Relaxed surfaces of La2CoHfO6 (P21/c)

Miller indices refer to the conventional cell with roughly a = 8.1 Å, b = 5.7 Å, c = 5.8 Å, beta = 90.3°. A slab's termination, or an adsorbate's site, needn't be the most stable one. Unless it was free, the lattice is the bulk crystal's, which may come from another functional.

A (11-1) slab with O2H added as an adsorbate (Co12HHf12La24O74, net moment 1 μB), relaxed in r2SCAN+U with the first 34 atoms held:
123
Lattice="8.0366 0 0 0.4441 18.3822 0 0 0 26.4134" pbc="T T F"
O 6.053 0.544 6.738
O 2.258 9.735 6.738
O 1.838 6.46 7.161
O 6.076 15.651 7.16
La 7.781 1.839 7.549
La 3.985 11.029 7.549
O 1.906 0.808 7.617
O 6.146 10 7.622
La 4.124 1.718 7.654
La 0.328 10.909 7.654
O 6.712 6.163 7.794
O 4.396 7.74 7.762
O 2.916 15.354 7.793
O 0.599 16.932 7.762
O 5.836 3.261 7.959
Hf 2.4 8.11 7.986
O 2.04 12.452 7.959
Hf 6.64 17.301 7.986
Hf 6.334 8.033 8.21
Hf 2.538 17.225 8.209
O 2.693 3.72 8.27
O 6.933 12.912 8.27
La 4.478 5.262 8.582
La 0.683 14.453 8.584
O 0.325 8.587 8.656
O 4.564 17.779 8.656
La 0.692 5.37 8.761
La 4.933 14.56 8.761
O 6.794 0.68 9.296
O 2.997 9.871 9.296
O 0.197 3.18 9.734
O 2.652 6.854 9.731
O 4.437 12.372 9.734
O 6.892 16.045 9.731
Co 2.236 2.743 9.936
Co 6.47 11.937 9.936
Co 6.198 2.733 9.962
Co 2.4 11.921 9.957
O 4.192 2.136 10.133
O 0.386 11.327 10.131
O 6.033 7.851 10.193
O 2.242 17.034 10.192
O 5.633 4.776 10.619
O 1.84 13.958 10.609
La 3.876 0.021 11.089
La 8.097 9.214 11.088
La 7.938 0.055 11.197
O 2.492 4.395 11.222
O 0.213 6.143 11.184
La 4.135 9.241 11.203
O 6.726 13.585 11.243
O 4.465 15.312 11.181
O 1.788 1.456 11.493
O 6.014 10.656 11.504
Hf 2.279 6.394 11.703
Hf 6.247 6.388 11.733
Hf 2.466 15.575 11.729
Hf 6.511 15.587 11.712
O 2.694 11.353 11.949
O 6.503 2.178 11.958
O 1.98 8.381 12.172
O 6.249 17.58 12.175
La 0.378 3.61 12.267
O 4.262 6.747 12.266
La 4.613 12.776 12.267
O 0.476 15.92 12.266
La 4.35 3.507 12.419
La 0.556 12.703 12.403
O 6.794 8.002 12.919
O 3.041 17.163 12.905
O 6.466 4.988 13.311
O 2.666 14.14 13.288
O 4.13 1.382 13.436
O 0.295 10.578 13.439
Co 6.051 0.848 13.482
Co 2.087 0.899 13.481
Co 2.243 10.034 13.465
Co 6.299 10.09 13.512
O 1.798 5.775 13.596
O 6.073 15.035 13.639
O 0.019 0.527 13.712
O 4.259 9.736 13.721
O 1.732 2.932 14.028
O 5.943 12.123 14.063
La 0.274 7.303 14.744
La 8.268 16.695 14.699
O 4.185 4.438 14.805
La 4.086 7.549 14.752
O 0.372 13.618 14.793
La 4.468 16.549 14.83
O 1.92 8.928 15.054
O 6.23 18.139 15.132
Hf 6.191 4.683 15.301
Hf 2.383 13.871 15.271
O 2.249 0.237 15.383
Hf 2.186 4.539 15.378
Hf 6.411 13.748 15.398
O 0.136 4.714 15.541
O 6.417 9.396 15.489
O 4.364 13.957 15.566
La 0.341 1.763 15.905
O 6.192 2.774 15.942
O 6.056 6.587 15.949
La 0.302 10.793 15.95
O 2.382 11.97 15.939
O 2.205 15.768 15.891
La 4.102 1.576 16.003
La 4.564 10.968 15.981
O 2.4 6.411 16.161
O 6.669 15.605 16.22
O 2.29 2.979 16.67
O 6.552 12.192 16.685
O 4.059 8.841 16.812
O 0.436 17.965 16.934
Co 2.213 8.183 17.009
Co 2.441 17.457 16.997
Co 6.396 8.248 17.058
O 0.27 8.536 17.084
Co 6.485 17.369 17.067
O 4.485 17.727 17.14
O 5.788 8.134 18.793
O 6.758 7.461 19.588
H 6.24 7.305 20.389

A (11-1) slab with OH added as an adsorbate (Co12HHf12La24O73, net moment 3 μB), relaxed in r2SCAN+U with the first 34 atoms held:
122
Lattice="8.0366 0 0 0.4441 18.3822 0 0 0 26.4134" pbc="T T F"
O 6.053 0.544 6.738
O 2.258 9.735 6.738
O 1.838 6.46 7.161
O 6.076 15.651 7.16
La 7.781 1.839 7.549
La 3.985 11.029 7.549
O 1.906 0.808 7.617
O 6.146 10 7.622
La 4.124 1.718 7.654
La 0.328 10.909 7.654
O 6.712 6.163 7.794
O 4.396 7.74 7.762
O 2.916 15.354 7.793
O 0.599 16.932 7.762
O 5.836 3.261 7.959
Hf 2.4 8.11 7.986
O 2.04 12.452 7.959
Hf 6.64 17.301 7.986
Hf 6.334 8.033 8.21
Hf 2.538 17.225 8.209
O 2.693 3.72 8.27
O 6.933 12.912 8.27
La 4.478 5.262 8.582
La 0.683 14.453 8.584
O 0.325 8.587 8.656
O 4.564 17.779 8.656
La 0.692 5.37 8.761
La 4.933 14.56 8.761
O 6.794 0.68 9.296
O 2.997 9.871 9.296
O 0.197 3.18 9.734
O 2.652 6.854 9.731
O 4.437 12.372 9.734
O 6.892 16.045 9.731
Co 2.23 2.745 9.934
Co 6.473 11.937 9.94
Co 6.198 2.73 9.956
Co 2.398 11.926 9.959
O 4.182 2.141 10.136
O 0.386 11.328 10.147
O 6.041 7.843 10.19
O 2.226 17.056 10.185
O 5.642 4.756 10.594
O 1.829 13.964 10.618
La 3.885 0.023 11.089
La 8.12 9.217 11.117
O 4.46 15.335 11.148
La 7.925 0.051 11.213
O 2.48 4.392 11.24
O 0.228 6.121 11.199
La 4.132 9.246 11.204
O 6.738 13.578 11.259
O 1.777 1.473 11.508
O 6.015 10.653 11.508
Hf 2.272 6.397 11.702
Hf 6.259 6.378 11.706
Hf 2.458 15.599 11.695
Hf 6.505 15.575 11.72
O 6.504 2.149 11.945
O 2.703 11.357 11.936
O 4.274 6.706 12.216
O 2.008 8.383 12.216
O 6.237 17.567 12.205
La 0.376 3.577 12.262
La 4.62 12.778 12.272
O 0.467 15.918 12.281
La 4.344 3.506 12.403
La 0.553 12.668 12.44
O 6.782 7.961 12.913
O 3.038 17.195 12.874
O 6.45 4.923 13.263
O 2.72 14.215 13.259
O 4.13 1.396 13.441
O 0.312 10.521 13.41
Co 2.087 0.915 13.485
Co 6.057 0.854 13.501
Co 6.31 10.098 13.504
Co 2.298 10.151 13.55
O 5.975 14.996 13.629
O 0.024 0.529 13.727
O 1.914 5.855 13.655
O 4.272 9.698 13.725
O 5.978 12.149 14.048
O 1.718 2.98 14.073
La 4.048 7.433 14.627
La 8.265 16.655 14.732
O 4.171 4.446 14.834
La 0.245 7.316 14.77
La 4.47 16.589 14.789
O 0.356 13.726 14.865
O 2.032 8.923 15.127
O 2.414 11.821 15.107
O 6.218 18.167 15.15
Hf 6.194 4.646 15.243
Hf 2.409 13.849 15.159
O 2.269 0.267 15.384
Hf 2.173 4.585 15.432
O 6.478 9.499 15.444
Hf 6.366 13.716 15.426
O 0.14 4.791 15.525
O 4.323 13.81 15.72
O 6.021 6.539 15.822
O 2.262 15.791 15.815
La 0.358 1.739 15.916
O 6.219 2.755 15.924
La 4.101 1.602 16.016
La 0.324 10.778 16.015
La 4.504 10.902 15.953
O 2.383 6.526 16.237
O 6.593 15.622 16.196
O 2.28 3.02 16.704
O 6.544 12.165 16.699
O 4.242 8.582 16.789
Co 6.266 8.19 16.892
Co 2.276 8.346 16.897
O 0.447 17.933 16.928
O 0.28 8.35 16.987
Co 2.46 17.436 16.982
Co 6.458 17.376 17.067
O 4.478 17.763 17.162
O 2.259 10.186 17.569
H 2.183 10.149 18.528

A (11-1) slab with OH added as an adsorbate (Co12HHf12La24O73, net moment 3 μB), relaxed in r2SCAN+U with the first 34 atoms held:
122
Lattice="8.0366 0 0 0.4441 18.3822 0 0 0 26.4134" pbc="T T F"
O 6.053 0.544 6.738
O 2.258 9.735 6.738
O 1.838 6.46 7.161
O 6.076 15.651 7.16
La 7.781 1.839 7.549
La 3.985 11.029 7.549
O 1.906 0.808 7.617
O 6.146 10 7.622
La 4.124 1.718 7.654
La 0.328 10.909 7.654
O 6.712 6.163 7.794
O 4.396 7.74 7.762
O 2.916 15.354 7.793
O 0.599 16.932 7.762
O 5.836 3.261 7.959
Hf 2.4 8.11 7.986
O 2.04 12.452 7.959
Hf 6.64 17.301 7.986
Hf 6.334 8.033 8.21
Hf 2.538 17.225 8.209
O 2.693 3.72 8.27
O 6.933 12.912 8.27
La 4.478 5.262 8.582
La 0.683 14.453 8.584
O 0.325 8.587 8.656
O 4.564 17.779 8.656
La 0.692 5.37 8.761
La 4.933 14.56 8.761
O 6.794 0.68 9.296
O 2.997 9.871 9.296
O 0.197 3.18 9.734
O 2.652 6.854 9.731
O 4.437 12.372 9.734
O 6.892 16.045 9.731
Co 2.23 2.747 9.935
Co 6.469 11.951 9.942
Co 6.202 2.735 9.961
Co 2.388 11.925 9.959
O 4.188 2.15 10.138
O 0.365 11.321 10.131
O 6.036 7.854 10.185
O 2.218 17.058 10.18
O 5.647 4.797 10.604
O 1.814 13.96 10.61
La 3.883 0.025 11.085
La 8.138 9.2 11.094
O 4.453 15.339 11.129
La 7.922 0.049 11.215
O 2.475 4.403 11.237
O 0.225 6.187 11.219
La 4.148 9.237 11.198
O 6.728 13.565 11.243
O 1.776 1.463 11.482
O 6.035 10.654 11.576
Hf 2.279 6.407 11.717
Hf 6.253 6.404 11.729
Hf 2.452 15.591 11.68
Hf 6.5 15.562 11.713
O 6.512 2.155 11.948
O 2.686 11.355 11.934
O 4.273 6.725 12.242
O 2.049 8.412 12.197
O 6.212 17.537 12.234
La 0.382 3.594 12.273
La 4.62 12.761 12.292
O 0.458 15.911 12.279
La 4.345 3.513 12.409
La 0.532 12.639 12.442
O 6.725 8.088 12.89
O 3.027 17.191 12.86
O 2.736 14.223 13.239
O 6.462 4.951 13.257
O 8.251 10.475 13.317
O 4.139 1.386 13.424
Co 2.088 0.916 13.47
Co 6.066 0.854 13.501
Co 2.293 10.14 13.517
Co 6.328 10.095 13.472
O 5.926 14.898 13.593
O 0.024 0.51 13.716
O 1.899 5.853 13.65
O 4.402 9.745 13.688
O 1.715 2.952 14.046
O 6.066 12.026 13.99
La 4.023 7.479 14.682
La 4.487 16.607 14.737
La 8.318 16.663 14.739
O 4.183 4.401 14.815
La 0.265 7.387 14.819
O 0.366 13.744 14.837
O 2.389 11.797 14.954
O 2.038 8.937 15.058
Hf 2.421 13.82 15.125
O 6.233 18.154 15.14
Hf 6.205 4.662 15.238
O 6.552 9.525 15.26
O 2.275 0.25 15.37
Hf 2.186 4.594 15.429
Hf 6.388 13.706 15.401
O 0.145 4.755 15.526
O 4.335 13.663 15.667
O 6.035 6.561 15.799
O 2.321 15.765 15.796
La 0.371 1.749 15.907
O 6.229 2.748 15.895
La 4.513 10.924 15.949
La 4.108 1.612 15.998
La 0.362 10.765 16.034
O 2.43 6.452 16.241
O 6.576 15.591 16.159
O 2.288 2.998 16.688
O 6.567 12.163 16.671
O 4.384 8.701 16.82
Co 6.261 8.228 16.889
O 0.462 17.901 16.902
Co 2.297 8.381 17.044
O 8.195 8.461 17.004
Co 2.494 17.423 16.966
Co 6.46 17.357 17.043
O 4.494 17.755 17.145
O 2.317 10.421 17.592
H 2.379 10.5 18.547

A (11-1) slab with OH added as an adsorbate (Co12HHf12La24O73, net moment 1 μB), relaxed in r2SCAN+U with the first 34 atoms held:
122
Lattice="8.0366 0 0 0.4441 18.3822 0 0 0 26.4134" pbc="T T F"
O 6.053 0.544 6.738
O 2.258 9.735 6.738
O 1.838 6.46 7.161
O 6.076 15.651 7.16
La 7.781 1.839 7.549
La 3.985 11.029 7.549
O 1.906 0.808 7.617
O 6.146 10 7.622
La 4.124 1.718 7.654
La 0.328 10.909 7.654
O 6.712 6.163 7.794
O 4.396 7.74 7.762
O 2.916 15.354 7.793
O 0.599 16.932 7.762
O 5.836 3.261 7.959
Hf 2.4 8.11 7.986
O 2.04 12.452 7.959
Hf 6.64 17.301 7.986
Hf 6.334 8.033 8.21
Hf 2.538 17.225 8.209
O 2.693 3.72 8.27
O 6.933 12.912 8.27
La 4.478 5.262 8.582
La 0.683 14.453 8.584
O 0.325 8.587 8.656
O 4.564 17.779 8.656
La 0.692 5.37 8.761
La 4.933 14.56 8.761
O 6.794 0.68 9.296
O 2.997 9.871 9.296
O 0.197 3.18 9.734
O 2.652 6.854 9.731
O 4.437 12.372 9.734
O 6.892 16.045 9.731
Co 2.23 2.75 9.933
Co 6.199 2.738 9.955
Co 2.38 11.932 9.964
Co 6.473 11.977 9.955
O 4.185 2.147 10.131
O 0.353 11.326 10.137
O 6.041 7.855 10.187
O 2.218 17.061 10.18
O 5.643 4.77 10.591
O 1.814 13.961 10.619
La 3.879 0.037 11.085
La 8.138 9.193 11.099
O 4.449 15.333 11.14
La 7.922 0.058 11.215
O 2.488 4.401 11.24
O 0.237 6.136 11.19
La 4.135 9.23 11.189
O 6.718 13.575 11.263
O 1.776 1.475 11.494
O 6.03 10.634 11.608
Hf 2.282 6.399 11.712
Hf 6.264 6.384 11.72
Hf 2.447 15.609 11.688
Hf 6.493 15.583 11.724
O 6.509 2.154 11.939
O 2.675 11.366 11.935
O 4.283 6.737 12.231
O 2.048 8.412 12.193
O 6.221 17.565 12.213
La 0.379 3.589 12.266
La 4.592 12.796 12.298
O 0.455 15.913 12.281
La 4.351 3.511 12.409
La 0.53 12.679 12.46
O 6.831 7.971 12.881
O 3.022 17.208 12.857
O 6.447 4.921 13.252
O 8.235 10.512 13.322
O 2.724 14.242 13.256
O 4.133 1.394 13.429
Co 2.081 0.927 13.477
Co 6.064 0.868 13.499
Co 6.314 10.117 13.474
Co 2.283 10.157 13.517
O 5.941 14.996 13.625
O 0.022 0.524 13.72
O 1.911 5.869 13.651
O 4.398 9.752 13.683
O 6.007 12.187 14.016
O 1.704 2.966 14.058
La 4.003 7.483 14.679
La 8.279 16.673 14.746
O 4.175 4.413 14.826
La 0.266 7.386 14.812
La 4.472 16.65 14.764
O 0.357 13.771 14.875
O 2.391 11.827 14.974
O 2.027 8.962 15.061
Hf 6.199 4.677 15.238
O 6.537 9.56 15.237
Hf 2.412 13.862 15.151
O 6.229 18.193 15.152
O 2.277 0.277 15.376
Hf 2.178 4.607 15.431
Hf 6.365 13.737 15.424
O 0.139 4.802 15.522
O 4.311 13.728 15.734
O 6.021 6.582 15.794
O 2.297 15.808 15.802
La 0.362 1.76 15.912
O 6.228 2.78 15.92
La 4.101 1.646 16.006
La 0.363 10.793 16.039
La 4.502 10.964 15.957
O 2.422 6.478 16.235
O 6.565 15.64 16.185
O 2.274 3.023 16.699
O 6.554 12.173 16.681
O 4.373 8.733 16.807
Co 6.243 8.239 16.882
O 0.455 17.935 16.921
Co 2.282 8.413 17.038
O 8.175 8.506 16.998
Co 2.475 17.455 16.981
Co 6.453 17.396 17.065
O 4.484 17.795 17.16
O 2.302 10.44 17.597
H 2.344 10.534 18.553

A (11-1) slab with OH added as an adsorbate (Co12HHf12La24O73, net moment 1 μB), relaxed in r2SCAN+U with the first 34 atoms held:
122
Lattice="8.0366 0 0 0.4441 18.3822 0 0 0 26.4134" pbc="T T F"
O 6.053 0.544 6.738
O 2.258 9.735 6.738
O 1.838 6.46 7.161
O 6.076 15.651 7.16
La 7.781 1.839 7.549
La 3.985 11.029 7.549
O 1.906 0.808 7.617
O 6.146 10 7.622
La 4.124 1.718 7.654
La 0.328 10.909 7.654
O 6.712 6.163 7.794
O 4.396 7.74 7.762
O 2.916 15.354 7.793
O 0.599 16.932 7.762
O 5.836 3.261 7.959
Hf 2.4 8.11 7.986
O 2.04 12.452 7.959
Hf 6.64 17.301 7.986
Hf 6.334 8.033 8.21
Hf 2.538 17.225 8.209
O 2.693 3.72 8.27
O 6.933 12.912 8.27
La 4.478 5.262 8.582
La 0.683 14.453 8.584
O 0.325 8.587 8.656
O 4.564 17.779 8.656
La 0.692 5.37 8.761
La 4.933 14.56 8.761
O 6.794 0.68 9.296
O 2.997 9.871 9.296
O 0.197 3.18 9.734
O 2.652 6.854 9.731
O 4.437 12.372 9.734
O 6.892 16.045 9.731
Co 2.232 2.746 9.935
Co 6.476 11.933 9.937
Co 6.202 2.735 9.958
Co 2.39 11.925 9.963
O 4.189 2.144 10.135
O 0.379 11.314 10.135
O 6.042 7.842 10.187
O 2.221 17.051 10.181
O 5.647 4.777 10.602
O 1.817 13.953 10.618
La 3.886 0.024 11.085
La 8.142 9.185 11.086
O 4.457 15.331 11.133
La 7.925 0.048 11.214
O 2.484 4.4 11.237
O 0.231 6.162 11.205
La 4.143 9.23 11.185
O 6.739 13.573 11.242
O 1.781 1.463 11.491
O 6.023 10.651 11.52
Hf 2.281 6.401 11.72
Hf 6.26 6.389 11.735
Hf 2.458 15.592 11.687
Hf 6.503 15.567 11.716
O 6.511 2.148 11.945
O 2.679 11.356 11.947
O 4.279 6.729 12.244
O 2.048 8.41 12.19
O 6.223 17.548 12.225
La 0.381 3.59 12.267
La 4.624 12.771 12.273
O 0.463 15.903 12.281
La 4.349 3.505 12.408
La 0.539 12.665 12.448
O 6.778 8.019 12.908
O 3.028 17.191 12.861
O 2.742 14.213 13.245
O 6.458 4.926 13.261
O 8.258 10.471 13.35
O 4.14 1.379 13.429
Co 2.089 0.914 13.473
Co 6.072 0.854 13.499
Co 2.294 10.137 13.531
Co 6.345 10.121 13.513
O 5.931 14.942 13.602
O 0.032 0.507 13.716
O 1.9 5.851 13.652
O 4.399 9.766 13.686
O 1.71 2.945 14.048
O 6.103 12.121 13.973
La 4.025 7.471 14.702
La 4.497 16.621 14.747
La 8.315 16.646 14.741
O 4.181 4.384 14.819
O 0.378 13.793 14.836
La 0.269 7.354 14.856
O 2.379 11.799 15.028
O 2.037 8.937 15.079
Hf 2.433 13.828 15.139
O 6.247 18.17 15.147
Hf 6.202 4.655 15.246
O 2.284 0.252 15.368
Hf 2.186 4.575 15.427
O 6.526 9.522 15.365
Hf 6.395 13.708 15.404
O 0.146 4.771 15.528
O 4.345 13.661 15.693
O 6.022 6.549 15.816
O 2.336 15.772 15.807
La 0.365 1.734 15.91
O 6.233 2.754 15.928
La 4.112 1.615 16.005
La 4.502 10.928 16.021
La 0.382 10.736 16.109
O 2.435 6.44 16.241
O 6.574 15.61 16.162
O 2.281 2.993 16.693
O 6.583 12.166 16.679
O 4.37 8.681 16.84
Co 6.276 8.231 16.933
O 0.472 17.898 16.914
Co 2.497 17.426 16.972
Co 2.312 8.353 17.067
O 8.23 8.438 17.052
Co 6.47 17.365 17.053
O 4.501 17.768 17.152
O 2.348 10.407 17.644
H 2.391 10.493 18.601

A (11-1) slab with OH added as an adsorbate (Co12HHf12La24O73, net moment 1 μB), relaxed in r2SCAN+U with the first 34 atoms held:
122
Lattice="8.0366 0 0 0.4441 18.3822 0 0 0 26.4134" pbc="T T F"
O 6.053 0.544 6.738
O 2.258 9.735 6.738
O 1.838 6.46 7.161
O 6.076 15.651 7.16
La 7.781 1.839 7.549
La 3.985 11.029 7.549
O 1.906 0.808 7.617
O 6.146 10 7.622
La 4.124 1.718 7.654
La 0.328 10.909 7.654
O 6.712 6.163 7.794
O 4.396 7.74 7.762
O 2.916 15.354 7.793
O 0.599 16.932 7.762
O 5.836 3.261 7.959
Hf 2.4 8.11 7.986
O 2.04 12.452 7.959
Hf 6.64 17.301 7.986
Hf 6.334 8.033 8.21
Hf 2.538 17.225 8.209
O 2.693 3.72 8.27
O 6.933 12.912 8.27
La 4.478 5.262 8.582
La 0.683 14.453 8.584
O 0.325 8.587 8.656
O 4.564 17.779 8.656
La 0.692 5.37 8.761
La 4.933 14.56 8.761
O 6.794 0.68 9.296
O 2.997 9.871 9.296
O 0.197 3.18 9.734
O 2.652 6.854 9.731
O 4.437 12.372 9.734
O 6.892 16.045 9.731
Co 2.23 2.747 9.933
Co 6.47 11.95 9.946
Co 6.2 2.737 9.956
Co 2.385 11.931 9.959
O 4.187 2.146 10.135
O 0.357 11.322 10.134
O 6.036 7.857 10.187
O 2.218 17.059 10.182
O 5.646 4.777 10.597
O 1.821 13.964 10.615
La 3.879 0.032 11.087
La 8.154 9.195 11.098
O 4.449 15.337 11.138
La 7.921 0.057 11.214
O 2.483 4.394 11.236
O 0.23 6.148 11.198
La 4.126 9.238 11.206
O 6.721 13.575 11.248
O 1.776 1.469 11.497
O 6.031 10.65 11.61
Hf 2.279 6.393 11.709
Hf 6.26 6.396 11.721
Hf 2.448 15.606 11.689
Hf 6.497 15.577 11.717
O 6.508 2.153 11.944
O 2.69 11.376 11.923
O 4.277 6.724 12.236
O 2.043 8.395 12.182
O 6.219 17.556 12.221
La 0.378 3.591 12.267
La 4.599 12.803 12.279
O 0.456 15.913 12.28
La 4.351 3.513 12.405
La 0.54 12.679 12.449
O 6.789 8.023 12.88
O 3.022 17.2 12.866
O 6.456 4.934 13.256
O 0.274 10.53 13.331
O 2.723 14.228 13.256
O 4.132 1.392 13.431
Co 2.081 0.924 13.479
Co 6.062 0.859 13.501
Co 6.328 10.141 13.509
Co 2.275 10.153 13.522
O 1.901 5.852 13.648
O 5.927 14.953 13.606
O 0.021 0.519 13.722
O 4.297 9.764 13.709
O 6.032 12.113 13.997
O 1.704 2.958 14.062
La 3.991 7.477 14.668
La 8.288 16.66 14.745
O 4.173 4.41 14.822
La 0.266 7.349 14.828
O 0.353 13.809 14.831
La 4.478 16.617 14.759
O 1.984 8.96 15.07
O 2.359 11.835 15.096
O 6.225 18.165 15.145
Hf 6.193 4.665 15.238
Hf 2.405 13.858 15.155
O 6.502 9.505 15.258
O 2.273 0.267 15.376
Hf 2.179 4.595 15.438
Hf 6.377 13.713 15.408
O 0.137 4.777 15.531
O 4.325 13.716 15.69
O 6.014 6.567 15.794
O 2.301 15.793 15.825
La 0.359 1.755 15.911
O 6.222 2.761 15.908
La 4.101 1.624 16.005
La 4.454 10.938 15.975
La 0.379 10.72 16.085
O 2.412 6.479 16.235
O 6.564 15.612 16.178
O 2.281 3.013 16.701
O 6.557 12.148 16.657
O 4.339 8.672 16.813
Co 6.247 8.218 16.9
O 0.45 17.92 16.916
Co 2.344 8.382 17.024
O 8.197 8.444 17.013
Co 2.479 17.449 16.98
Co 6.453 17.374 17.058
O 4.487 17.779 17.16
O 2.338 10.33 17.621
H 2.371 10.369 18.58

A (11-1) slab with OH added as an adsorbate (Co12HHf12La24O73, net moment 1 μB), relaxed in r2SCAN+U with the first 34 atoms held:
122
Lattice="8.0366 0 0 0.4441 18.3822 0 0 0 26.4134" pbc="T T F"
O 6.053 0.544 6.738
O 2.258 9.735 6.738
O 1.838 6.46 7.161
O 6.076 15.651 7.16
La 7.781 1.839 7.549
La 3.985 11.029 7.549
O 1.906 0.808 7.617
O 6.146 10 7.622
La 4.124 1.718 7.654
La 0.328 10.909 7.654
O 6.712 6.163 7.794
O 4.396 7.74 7.762
O 2.916 15.354 7.793
O 0.599 16.932 7.762
O 5.836 3.261 7.959
Hf 2.4 8.11 7.986
O 2.04 12.452 7.959
Hf 6.64 17.301 7.986
Hf 6.334 8.033 8.21
Hf 2.538 17.225 8.209
O 2.693 3.72 8.27
O 6.933 12.912 8.27
La 4.478 5.262 8.582
La 0.683 14.453 8.584
O 0.325 8.587 8.656
O 4.564 17.779 8.656
La 0.692 5.37 8.761
La 4.933 14.56 8.761
O 6.794 0.68 9.296
O 2.997 9.871 9.296
O 0.197 3.18 9.734
O 2.652 6.854 9.731
O 4.437 12.372 9.734
O 6.892 16.045 9.731
Co 2.232 2.75 9.934
Co 6.202 2.741 9.957
Co 2.39 11.941 9.959
Co 6.482 12.012 9.96
O 4.188 2.145 10.127
O 0.365 11.376 10.086
O 6.038 7.849 10.182
O 2.216 17.063 10.177
O 5.644 4.775 10.591
O 1.817 13.976 10.592
La 3.874 0.041 11.088
La 8.161 9.203 11.101
O 6.718 13.561 11.147
O 4.447 15.332 11.121
La 7.926 0.066 11.215
O 2.488 4.396 11.233
O 0.234 6.139 11.191
La 4.137 9.224 11.203
O 6.057 10.732 11.304
O 1.78 1.467 11.489
Hf 2.281 6.393 11.716
Hf 6.266 6.39 11.725
Hf 2.448 15.61 11.684
Hf 6.492 15.593 11.713
O 6.51 2.15 11.941
O 2.689 11.403 11.902
O 4.282 6.735 12.236
O 2.049 8.402 12.157
O 6.221 17.55 12.201
La 0.38 3.596 12.273
La 4.584 12.806 12.328
O 0.452 15.9 12.268
La 4.353 3.51 12.406
La 0.552 12.688 12.485
O 6.817 8.014 12.861
O 3.022 17.195 12.861
O 2.718 14.235 13.249
O 6.445 4.93 13.255
O 0.292 10.541 13.263
O 4.134 1.38 13.413
Co 2.083 0.915 13.477
Co 6.062 0.853 13.494
Co 2.282 10.143 13.509
Co 6.347 10.09 13.462
O 1.899 5.844 13.643
O 4.323 9.78 13.646
O 5.935 14.942 13.567
O 0.021 0.515 13.711
O 6.098 12.18 13.934
O 1.704 2.941 14.048
La 4.004 7.485 14.693
La 8.311 16.664 14.748
O 4.173 4.361 14.815
O 0.372 13.82 14.825
La 4.482 16.614 14.782
La 0.249 7.349 14.865
O 2.383 11.835 15.023
O 2.003 8.931 15.069
O 6.231 18.173 15.139
Hf 6.189 4.657 15.244
Hf 2.419 13.85 15.155
O 2.273 0.25 15.369
Hf 2.18 4.581 15.424
O 6.533 9.507 15.358
Hf 6.39 13.713 15.382
O 0.136 4.756 15.514
O 4.345 13.74 15.651
O 6.002 6.543 15.812
O 2.31 15.787 15.833
La 0.355 1.753 15.91
O 6.221 2.758 15.942
La 4.509 10.903 15.946
La 4.101 1.629 15.996
La 0.363 10.732 16.066
O 6.571 15.629 16.14
O 2.424 6.435 16.232
O 6.562 12.167 16.643
O 2.273 2.997 16.694
O 4.35 8.683 16.815
Co 6.265 8.241 16.926
O 0.457 17.92 16.917
Co 2.483 17.448 16.985
Co 6.464 17.381 17.05
Co 2.287 8.361 17.061
O 8.219 8.418 17.057
O 4.494 17.768 17.149
O 2.32 10.407 17.612
H 2.391 10.494 18.565
